Relaxed surfaces of Zr5Ge3 (P63/mcm)

Miller indices refer to the conventional cell with roughly a = 8.0 Å, c = 5.6 Å. A slab's termination, or an adsorbate's site, needn't be the most stable one. Unless it was free, the lattice is the bulk crystal's, which may come from another functional.

A (11-22) slab (30 Ge and 50 Zr atoms), relaxed in r2SCAN+rVV10:
80
Lattice="9.8153 0 0 0 13.9678 0 0 0 25.4611" pbc="T T F"
Ge 0.15 0 7.623
Zr 5.103 1.801 7.842
Zr 5.103 12.167 7.842
Ge 9.356 4.261 7.881
Ge 9.356 9.707 7.881
Zr 1.545 2.342 7.997
Zr 1.545 11.625 7.997
Zr 6.568 4.637 8.073
Zr 6.568 9.331 8.073
Ge 3.783 4.221 8.278
Ge 3.783 9.746 8.278
Zr 9.11 6.984 8.353
Zr 4.055 6.984 8.473
Ge 3.191 0 8.652
Zr 8.242 1.777 8.748
Zr 8.242 12.191 8.748
Ge 6.625 6.984 9.682
Zr 1.664 5.208 9.816
Zr 1.664 8.76 9.816
Ge 6.15 2.738 10.233
Ge 6.15 11.229 10.233
Zr 0.841 0 10.43
Zr 5.767 0 10.442
Zr 3.287 2.3 10.376
Zr 3.287 11.668 10.376
Zr 8.187 4.702 10.463
Zr 8.187 9.266 10.463
Ge 0.469 2.719 10.647
Ge 0.469 11.248 10.647
Zr 4.943 5.203 11.003
Zr 4.943 8.765 11.003
Ge 9.803 6.984 11.112
Ge 3.355 0 12.053
Zr 8.185 1.774 12.189
Zr 8.185 12.194 12.189
Ge 2.816 4.262 12.432
Ge 2.816 9.706 12.432
Zr 4.908 2.319 12.731
Zr 0 4.647 12.731
Zr 2.479 6.984 12.731
Zr 7.336 6.984 12.731
Zr 0 9.32 12.731
Zr 4.908 11.648 12.731
Ge 7 4.262 13.029
Ge 7 9.706 13.029
Zr 1.63 1.774 13.272
Zr 1.63 12.194 13.272
Ge 6.46 0 13.409
Ge 0.013 6.984 14.349
Zr 4.872 5.203 14.458
Zr 4.872 8.765 14.458
Ge 9.347 2.719 14.814
Ge 9.347 11.248 14.814
Zr 4.049 0 15.019
Zr 8.974 0 15.031
Zr 1.629 4.702 14.998
Zr 1.629 9.266 14.998
Zr 6.529 2.3 15.085
Zr 6.529 11.668 15.085
Ge 3.665 2.738 15.228
Ge 3.665 11.229 15.228
Zr 8.151 5.208 15.645
Zr 8.151 8.76 15.645
Ge 3.19 6.984 15.779
Zr 1.573 1.777 16.713
Zr 1.573 12.191 16.713
Ge 6.624 0 16.809
Zr 5.76 6.984 16.988
Zr 0.706 6.984 17.108
Ge 6.033 4.221 17.183
Ge 6.033 9.746 17.183
Zr 3.247 4.637 17.389
Zr 3.247 9.331 17.389
Zr 8.27 2.342 17.464
Zr 8.27 11.625 17.464
Zr 4.712 1.801 17.619
Ge 0.46 4.261 17.58
Ge 0.46 9.707 17.58
Zr 4.712 12.167 17.619
Ge 9.666 0 17.839

A (10-10) slab (12 Ge and 20 Zr atoms), relaxed in r2SCAN+rVV10 with the first 12 atoms held:
32
Lattice="5.5953 0 0 0 8.0643 0 0 0 27.196" pbc="T T F"
Ge 1.399 2.469 11.776
Ge 4.196 5.596 11.776
Zr 0 0 12.156
Zr 2.798 0 12.156
Zr 4.196 3.009 12.712
Zr 1.399 5.055 12.712
Ge 4.196 0.905 14.484
Zr 1.399 1.986 14.484
Zr 4.196 6.078 14.484
Ge 1.399 7.159 14.484
Zr 4.196 3.009 16.256
Zr 1.399 5.055 16.256
Ge 1.399 3.125 7.503
Ge 4.196 4.939 7.503
Zr 4.196 2.148 7.573
Zr 1.399 5.916 7.573
Zr 1.399 1.023 9.234
Zr 4.196 7.041 9.234
Zr 0 4.032 9.836
Zr 2.798 4.032 9.836
Ge 4.196 1.554 10.194
Ge 1.399 6.51 10.194
Zr 0 0 16.86
Zr 2.798 0 16.86
Ge 1.399 2.489 17.12
Ge 4.196 5.575 17.12
Ge 4.196 1.547 19.104
Zr 0 4.032 19.065
Zr 2.798 4.032 19.065
Ge 1.399 6.517 19.104
Zr 1.399 1.154 19.503
Zr 4.196 6.91 19.503

A (21-31) slab (30 Ge and 50 Zr atoms), relaxed in r2SCAN+rVV10:
80
Lattice="9.8153 0 0 3.0664 13.4484 0 0 0 26.2787" pbc="T T F"
Ge 7.976 12.13 7.591
Zr 6.451 2.918 7.658
Zr 9.836 2.396 7.953
Zr 4.838 7.936 7.962
Ge 7.633 8.006 8.181
Ge 10.79 4.983 8.291
Zr 7.306 0.032 8.382
Zr 2.572 0.061 8.384
Ge 5.128 5.279 8.46
Ge 2.134 8.467 8.47
Zr 9.662 10.14 8.495
Zr 3.071 3.304 8.711
Zr 7.966 5.157 8.68
Zr 6.334 10.312 9.026
Zr 3.17 11.094 8.99
Ge 4.952 1.35 9.292
Zr 9.686 7.1 9.828
Ge 8.027 2.521 9.919
Zr 3.058 6.288 10.038
Zr 7.979 12.19 10.417
Ge 10.836 11.843 10.54
Ge 4.238 9.004 10.593
Zr 9.821 0.594 10.739
Zr 6.329 7.253 10.711
Zr 5.649 3.888 10.778
Zr 10.463 3.958 10.833
Ge 5.159 12.259 10.772
Ge 8.405 9.436 10.938
Zr 11.243 9.075 11.176
Zr 3.243 1.5 11.428
Zr 6.519 0.75 11.565
Ge 8.12 5.363 11.574
Ge 11.207 6.436 12.238
Zr 3.088 11.022 12.321
Zr 6.332 10.223 12.522
Zr 8.082 2.731 12.773
Ge 1.093 2.303 12.947
Zr 3.14 4.499 13.114
Zr 3.926 7.871 13.123
Ge 7.503 12.96 13.083
Ge 5.256 2.755 13.196
Zr 8.832 7.843 13.155
Zr 9.618 11.215 13.165
Ge 11.666 13.412 13.332
Zr 4.676 12.984 13.506
Zr 6.426 5.492 13.756
Zr 9.67 4.692 13.958
Ge 11.367 9.279 14.041
Zr 3.173 1.516 14.714
Ge 4.638 10.351 14.705
Zr 6.449 0.766 14.85
Zr 1.515 6.639 15.102
Ge 4.353 6.279 15.341
Zr 12.111 11.756 15.446
Zr 9.687 1.672 15.54
Ge 7.599 3.455 15.507
Zr 7.11 11.827 15.5
Zr 6.43 8.461 15.567
Ge 1.922 3.872 15.739
Ge 8.52 6.71 15.686
Zr 4.78 3.524 15.862
Zr 9.7 9.426 16.241
Ge 4.732 13.194 16.36
Zr 3.073 8.614 16.45
Ge 4.741 0.916 16.987
Zr 9.588 4.621 17.288
Zr 6.425 5.403 17.253
Zr 4.793 10.558 17.599
Zr 9.688 12.41 17.568
Zr 3.096 5.575 17.784
Ge 10.624 7.247 17.809
Ge 7.631 10.436 17.819
Zr 2.386 2.235 17.897
Zr 7.121 2.206 17.894
Ge 11.784 10.732 17.988
Ge 5.125 7.708 18.098
Zr 7.921 7.779 18.317
Zr 12.738 13.319 18.326
Zr 6.308 12.797 18.62
Ge 4.782 3.585 18.688

A (10-12) slab (24 Ge and 40 Zr atoms), relaxed in r2SCAN+rVV10:
64
Lattice="8.0643 0 0 0 15.0468 0 0 0 24.8053" pbc="T T F"
Ge 6.563 1.881 7.617
Ge 5.534 9.405 7.617
Zr 8.059 4.138 8.037
Zr 4.037 11.661 8.037
Zr 0.916 0.935 8.204
Zr 3.116 8.458 8.204
Ge 0.867 6.895 8.382
Ge 3.165 14.419 8.382
Zr 6.085 7.026 8.696
Zr 6.012 14.55 8.696
Zr 4.045 2.062 8.781
Zr 8.051 9.585 8.781
Zr 2.994 5.369 9.341
Zr 1.038 12.892 9.341
Ge 5.578 4.424 9.405
Ge 6.518 11.948 9.405
Ge 1.587 3.005 10.019
Ge 2.446 10.528 10.019
Zr 7.065 2.143 10.525
Zr 5.031 9.666 10.525
Zr 8.033 5.319 10.645
Zr 4.064 12.842 10.645
Zr 2.065 0.525 11.14
Ge 4.916 0.515 11.103
Zr 1.967 8.048 11.14
Ge 7.181 8.038 11.103
Zr 4.037 3.206 11.505
Zr 8.059 10.729 11.505
Zr 5.046 6.424 11.791
Zr 7.05 13.947 11.791
Ge 2.446 5.523 12.137
Ge 1.586 13.046 12.137
Ge 6.478 4.081 12.668
Ge 5.618 11.604 12.668
Zr 1.014 3.18 13.014
Zr 3.018 10.704 13.014
Zr 0.005 6.398 13.3
Zr 4.027 13.922 13.3
Ge 3.149 1.566 13.702
Zr 5.999 1.556 13.665
Ge 0.883 9.089 13.702
Zr 6.098 9.079 13.665
Zr 4 4.285 14.161
Zr 0.032 11.809 14.161
Zr 3.033 7.461 14.28
Zr 0.999 14.985 14.28
Ge 5.619 6.599 14.786
Ge 6.478 14.123 14.786
Ge 1.546 5.18 15.401
Ge 2.486 12.703 15.401
Zr 7.026 4.235 15.464
Zr 5.07 11.758 15.464
Zr 4.019 0.019 16.024
Zr 0.013 7.542 16.024
Zr 2.052 2.578 16.109
Zr 1.98 10.101 16.109
Ge 4.899 2.709 16.424
Ge 7.197 10.232 16.424
Zr 7.148 1.146 16.602
Zr 4.948 8.669 16.602
Zr 4.027 5.466 16.769
Zr 0.005 12.99 16.769
Ge 1.501 0.199 17.188
Ge 2.531 7.723 17.188

A (10-10) slab (12 Ge and 20 Zr atoms), relaxed in r2SCAN+rVV10:
32
Lattice="5.5953 0 0 0 8.0643 0 0 0 27.4005" pbc="T T F"
Ge 4.196 1.589 7.503
Ge 1.399 6.475 7.503
Zr 0 4.032 7.896
Zr 2.798 4.032 7.896
Zr 1.399 1.013 8.362
Zr 4.196 7.051 8.362
Zr 4.196 2.052 10.232
Ge 1.399 3.086 10.186
Ge 4.196 4.978 10.186
Zr 1.399 6.012 10.232
Zr 1.399 1.013 11.982
Zr 4.196 7.051 11.982
Zr 0 4.032 12.52
Zr 2.798 4.032 12.52
Ge 4.196 1.561 12.926
Ge 1.399 6.503 12.926
Ge 1.399 2.471 14.474
Ge 4.196 5.593 14.474
Zr 0 0 14.881
Zr 2.798 0 14.881
Zr 4.196 3.019 15.419
Zr 1.399 5.045 15.419
Ge 4.196 0.946 17.214
Zr 1.399 1.98 17.168
Zr 4.196 6.084 17.168
Ge 1.399 7.119 17.214
Zr 4.196 3.019 19.038
Zr 1.399 5.046 19.038
Zr 0 0 19.505
Zr 2.798 0 19.505
Ge 1.399 2.443 19.897
Ge 4.196 5.621 19.897

A (21-30) slab (24 Ge and 40 Zr atoms), relaxed in r2SCAN+rVV10:
64
Lattice="5.5953 0 0 0 21.3361 0 0 0 24.6961" pbc="T T F"
Ge 4.196 20.444 7.629
Ge 4.196 16.073 7.661
Zr 4.196 8.242 7.865
Zr 2.861 1.481 8.021
Zr 5.532 1.481 8.021
Ge 1.399 8.978 8.057
Zr 4.196 13.457 8.237
Zr 1.399 15.221 8.428
Zr 4.196 4.517 8.485
Ge 4.196 10.81 8.724
Zr 2.84 18.285 8.784
Zr 5.553 18.285 8.784
Ge 1.399 3.772 8.924
Zr 1.399 11.651 8.939
Zr 1.399 6.515 9.162
Ge 1.399 20.73 9.307
Ge 4.196 6.694 10.094
Ge 4.196 2.37 10.338
Zr 4.196 15.713 10.442
Zr 4.196 20.983 10.479
Zr 2.803 9.126 10.61
Zr 5.59 9.126 10.61
Ge 1.399 16.685 10.711
Zr 1.399 1.553 10.98
Zr 4.196 12.126 11.109
Ge 4.196 18.389 11.332
Zr 0 4.597 11.437
Zr 2.797 4.597 11.437
Zr 1.399 14.099 11.619
Ge 1.399 11.376 11.692
Zr 1.399 19.369 11.656
Ge 1.399 7.033 11.947
Ge 4.196 14.303 12.749
Zr 4.196 1.967 13.04
Ge 4.196 9.96 13.004
Zr 4.196 7.237 13.077
Zr 0 16.739 13.26
Zr 2.798 16.739 13.26
Ge 1.399 2.947 13.364
Zr 1.399 9.21 13.587
Zr 4.196 19.783 13.716
Ge 4.196 4.651 13.985
Zr 0.005 12.21 14.086
Zr 2.792 12.21 14.086
Zr 1.399 0.353 14.217
Zr 1.399 5.623 14.254
Ge 1.399 18.967 14.358
Ge 1.399 14.642 14.602
Ge 4.196 0.606 15.389
Zr 4.196 14.821 15.534
Zr 4.196 9.686 15.757
Ge 4.196 17.565 15.772
Zr 0.043 3.051 15.912
Zr 2.755 3.051 15.912
Ge 1.399 10.526 15.972
Zr 1.399 16.819 16.211
Zr 4.196 6.115 16.268
Zr 1.399 7.88 16.459
Ge 4.196 12.358 16.639
Zr 0.063 19.855 16.675
Zr 2.734 19.855 16.675
Zr 1.399 13.094 16.831
Ge 1.399 5.263 17.035
Ge 1.399 0.892 17.067

A (31-40) slab (36 Ge and 60 Zr atoms), relaxed in r2SCAN+rVV10 with the first 38 atoms held:
96
Lattice="5.5953 0 0 0 29.0762 0 0 0 26.9999" pbc="T T F"
Ge 4.196 14.287 11.374
Ge 4.196 26.04 11.492
Zr 0 16.775 11.598
Zr 2.798 16.775 11.598
Zr 4.196 19.829 11.78
Zr 1.399 27.09 11.752
Ge 4.196 9.997 11.927
Zr 4.196 7.261 12.215
Zr 1.399 21.815 12.272
Ge 1.399 19.08 12.56
Zr 4.196 1.986 12.735
Zr 1.399 9.247 12.706
Zr 0 12.301 12.889
Zr 2.798 12.301 12.889
Ge 1.399 3.036 12.994
Ge 1.399 14.789 13.113
Ge 4.196 22.115 13.311
Ge 4.196 4.792 13.429
Zr 0 24.603 13.535
Zr 2.798 24.603 13.535
Zr 1.399 5.842 13.689
Zr 4.196 27.658 13.717
Ge 4.196 17.825 13.864
Zr 1.399 0.567 14.209
Zr 4.196 15.089 14.152
Ge 1.399 26.908 14.497
Zr 1.399 17.075 14.643
Zr 4.196 9.814 14.672
Zr 0 20.13 14.826
Zr 2.798 20.13 14.826
Ge 1.399 10.864 14.931
Ge 1.399 22.617 15.05
Ge 4.196 0.867 15.248
Ge 4.196 12.621 15.366
Zr 0 3.355 15.472
Zr 2.798 3.355 15.472
Zr 1.399 13.671 15.626
Zr 4.196 6.41 15.654
Ge 4.196 27.729 7.608
Zr 2.859 1.061 7.787
Zr 5.534 1.061 7.787
Ge 4.196 23.396 8.049
Zr 4.196 3.982 8.053
Ge 1.399 3.47 8.41
Zr 1.399 6.205 8.62
Zr 4.196 20.835 8.796
Zr 1.399 22.604 8.915
Ge 4.196 6.554 9.007
Zr 4.196 15.587 8.974
Zr 2.842 25.694 8.976
Zr 5.551 25.694 8.976
Ge 1.399 16.393 9.083
Ge 1.399 28.19 9.274
Ge 4.196 18.249 9.556
Zr 2.799 8.919 9.722
Zr 5.594 8.919 9.722
Zr 1.399 19.14 9.749
Zr 4.196 12.008 9.93
Ge 4.196 2.133 10.052
Ge 1.399 11.315 10.376
Zr 1.399 14.048 10.415
Zr 4.196 28.524 10.38
Zr 1.399 1.449 10.719
Zr 0 4.5 10.904
Zr 2.798 4.5 10.904
Zr 4.196 23.271 10.854
Ge 1.399 24.292 11.041
Ge 1.399 6.973 11.249
Ge 4.196 25.634 15.804
Zr 1.399 8.359 16.034
Zr 4.196 22.909 16.127
Ge 1.399 5.654 16.401
Zr 1.399 24.868 16.584
Zr 4.196 17.726 16.667
Zr 2.8 27.951 16.752
Zr 5.593 27.951 16.752
Ge 1.399 18.712 16.883
Ge 1.399 1.363 17.028
Ge 4.196 8.713 17.163
Ge 4.196 20.473 17.312
Zr 0.043 11.214 17.449
Zr 2.755 11.214 17.449
Zr 4.196 14.298 17.526
Zr 1.399 21.496 17.479
Zr 1.399 16.116 17.692
Zr 4.196 1.624 17.95
Ge 4.196 4.39 17.887
Zr 1.399 3.675 18.444
Ge 1.399 13.526 18.398
Zr 4.196 25.631 18.499
Zr 0.063 6.74 18.628
Zr 2.735 6.74 18.628
Ge 1.399 9.154 18.801
Ge 1.399 26.411 18.775
Ge 4.196 28.326 19.257
Zr 1.399 29.05 19.382

A (21-32) slab (36 Ge and 60 Zr atoms), relaxed in r2SCAN+rVV10:
96
Lattice="9.8153 0 0 3.436 16.7222 0 0 0 26.9505" pbc="T T F"
Ge 4.69 12.075 7.551
Zr 5.648 7.258 7.954
Zr 5.227 1.871 8.26
Zr 3.46 9.732 8.349
Zr 6.707 10.273 8.325
Ge 8.468 15.823 8.297
Ge 7.824 2.315 8.433
Zr 6.623 13.753 8.445
Ge 5.337 4.693 8.845
Zr 8.226 4.998 8.847
Zr 10.003 13.472 8.94
Ge 8.127 7.959 9
Zr 3.454 14.207 9.175
Ge 1.152 4.913 9.457
Zr 9.919 10.034 9.576
Zr 2.507 0.028 9.668
Zr 10.82 16.693 9.692
Ge 12.043 11.787 9.896
Zr 9.859 2.398 10.149
Zr 3.298 3.193 10.139
Zr 3.307 6.627 10.078
Ge 5.113 8.75 10.222
Ge 7.94 12.004 10.207
Zr 5.092 11.596 10.343
Zr 6.604 6.364 10.853
Ge 4.874 0.9 10.972
Zr 6.607 3.018 11.03
Zr 9.873 7.132 11.001
Ge 5.515 14.364 10.981
Zr 8.374 14.741 10.962
Ge 11.203 14.563 11.325
Zr 2.621 9.635 11.567
Zr 7.476 9.615 11.551
Ge 8.719 4.622 11.706
Ge 1.803 1.609 12.069
Ge 4.54 4.902 12.131
Zr 9.978 12.073 12.071
Zr 3.48 16.212 12.05
Zr 1.744 4.432 12.208
Zr 3.465 12.854 12.246
Ge 2.177 7.206 12.779
Zr 5.027 7.653 12.823
Zr 6.77 16.063 12.864
Zr 6.586 0.132 13.035
Ge 4.981 10.539 12.956
Zr 6.739 12.662 13.031
Ge 7.851 7.466 13.209
Zr 4.186 2.509 13.454
Zr 9.065 2.546 13.496
Ge 8.836 14.312 13.742
Zr 6.665 4.923 13.916
Zr 9.948 9.116 13.919
Ge 11.706 11.239 13.995
Zr 9.918 5.715 14.087
Zr 11.66 14.124 14.128
Ge 4.695 14.571 14.172
Zr 1.692 0.623 14.743
Zr 3.407 8.923 14.704
Ge 8.712 0.153 14.819
Ge 1.633 3.446 14.882
Zr 3.392 5.565 14.9
Zr 6.709 9.704 14.88
Ge 4.532 0.433 15.245
Zr 4.251 12.142 15.384
Zr 9.211 12.163 15.399
Ge 5.485 7.214 15.625
Zr 6.645 2.037 15.921
Zr 6.814 14.645 15.95
Ge 8.378 4.155 15.978
Zr 8.313 7.036 15.989
Ge 11.172 7.413 15.969
Zr 10.084 15.413 16.098
Zr 11.595 10.182 16.608
Ge 8.747 9.774 16.743
Ge 11.574 13.028 16.728
Zr 9.954 1.862 16.811
Zr 3.392 2.657 16.802
Zr 3.565 15.151 16.872
Ge 4.644 9.991 17.055
Zr 10.745 5.028 17.282
Zr 5.868 5.085 17.258
Zr 6.768 11.743 17.374
Ge 2.284 0.142 17.494
Zr 3.418 7.571 17.775
Zr 6.684 8.305 18.01
Ge 8.561 13.818 17.95
Zr 5.026 0.057 18.104
Ge 7.914 0.362 18.106
Ge 5.427 2.74 18.518
Zr 10.065 8.024 18.506
Zr 9.98 11.505 18.625
Zr 3.412 12.046 18.602
Zr 8.024 3.184 18.691
Ge 8.219 5.955 18.654
Zr 11.039 14.52 18.997
Ge 2.182 9.702 19.399
